Relaxed structures: In0.25Ga0.75As/In0.375Al0.4375Ga0.1875As0.75P0.25 on In0.25Al0.75As(001)

Each layer is strained to the substrate's lattice, and an alloy is one quasirandom cell.

Bulk In0.375Al0.4375Ga0.1875As0.75P0.25, strained in its (001) plane (7 Al, 12 As, 3 Ga, 6 In and 4 P atoms), relaxed in r2SCAN+rVV10:
32
Lattice="8.1614 0 0 0 8.1614 0 0 0 11.5246" pbc="T T T"
In 0.007 0.001 0.736
In 8.158 4.084 0.748
In 4.079 0.044 0.776
Al 4.08 4.056 0.781
As 2.135 4.082 2.258
As 6.02 4.084 2.265
As 2.032 8.147 2.37
As 6.135 8.144 2.381
Ga 2.068 2.066 3.649
Al 6.097 2.07 3.652
Ga 2.069 6.08 3.727
Al 6.097 6.073 3.738
As 0.005 2.159 4.957
P 0.009 6.002 5.001
As 4.077 2.045 5.064
P 4.074 6.104 5.1
Al 0.052 4.097 6.432
Al 4.034 4.101 6.442
In 0.001 8.147 6.398
Al 4.072 8.131 6.409
P 2.04 4.013 7.774
As 6.127 4.009 7.761
As 2.14 0.073 7.884
As 6.012 0.076 7.88
Ga 2.071 2.118 9.244
Al 6.092 2.082 9.277
In 2.033 6.051 9.309
In 6.124 6.087 9.34
As 0.006 2.052 10.613
As 4.077 2.164 10.725
P 0.007 6.118 10.796
As 4.069 6.019 10.909

A superlattice of the two layers (10 Al, 42 As, 22 Ga, 16 In and 6 P atoms), relaxed in r2SCAN:
96
Lattice="8.1614 0 0 0 8.1614 0 0 0 34.5439" pbc="T T T"
Ga 4.12 4.131 0.698
Ga 8.123 4.136 0.685
Ga 4.126 8.107 0.695
In 8.118 8.111 0.654
As 2.037 4.105 1.989
As 2.128 8.141 2.057
As 6.123 4.096 2.167
As 6.039 8.152 2.235
In 2.05 2.06 3.583
Ga 6.104 2.056 3.606
In 2.051 6.104 3.631
Ga 6.105 6.11 3.602
As 8.071 2.04 5.085
As 4.165 2.05 5.108
As 4.191 6.113 5.102
As 8.047 6.123 5.079
Ga 4.129 4.092 6.472
Ga 8.105 4.093 6.465
Ga 4.131 8.15 6.477
Ga 8.107 8.15 6.469
As 2.045 4.164 7.773
As 2.037 8.075 7.793
As 6.122 0.005 7.928
As 6.108 4.076 7.909
In 2.054 2.05 9.294
Ga 6.107 2.053 9.302
Ga 2.054 6.106 9.268
Ga 6.111 6.109 9.289
As 8.152 6.044 10.645
As 8.055 2.12 10.739
As 4.095 6.122 10.707
As 4.187 2.034 10.798
Ga 4.125 4.097 12.136
Ga 8.103 4.103 12.14
Ga 4.137 8.141 12.152
In 8.104 8.138 12.201
As 2.037 4.076 13.42
As 2.158 0.004 13.545
As 6.108 4.1 13.623
As 5.999 8.148 13.749
In 2.077 2.08 15.082
Ga 6.075 2.078 15.083
In 2.079 6.081 15.063
Ga 6.074 6.087 15.092
As 8.059 2.038 16.508
As 8.067 6.119 16.484
As 4.176 2.149 16.636
As 4.169 6.011 16.613
Al 4.121 4.096 18.107
In 8.12 4.094 18.101
In 4.126 8.145 18.108
In 8.112 8.143 18.104
As 2.141 4.103 19.551
As 6.011 4.108 19.642
As 2.039 8.129 19.663
As 6.121 8.126 19.776
Ga 2.08 2.065 20.939
Al 6.089 2.076 20.997
Ga 2.069 6.081 21.051
Al 6.098 6.071 21.119
As 0.02 2.16 22.264
P 0.022 6.002 22.341
As 4.066 2.047 22.391
P 4.062 6.103 22.442
Al 4.067 8.134 23.734
In 0.006 8.155 23.719
Al 0.06 4.091 23.752
Al 4.028 4.099 23.77
P 2.039 4.011 25.096
As 6.13 4.007 25.076
As 2.14 0.073 25.206
As 6.014 0.075 25.195
Ga 2.07 2.119 26.553
Al 6.094 2.081 26.59
In 2.032 6.051 26.625
In 6.126 6.085 26.658
As 0.012 2.055 27.918
As 4.073 2.165 28.026
P 0.011 6.117 28.113
As 4.065 6.02 28.223
In 0.027 0.01 29.564
In 4.066 0.055 29.603
Al 4.073 4.049 29.608
In 0.01 4.078 29.583
As 2.143 4.07 31.104
As 6.019 4.074 31.07
As 2.036 0 31.224
As 6.138 8.156 31.174
Ga 2.072 2.073 32.531
Al 6.104 2.067 32.457
Al 6.099 6.081 32.501
Ga 2.081 6.078 32.558
As 8.137 2.155 33.803
P 8.141 6.004 33.765
As 4.121 2.04 33.904
P 4.12 6.114 33.881
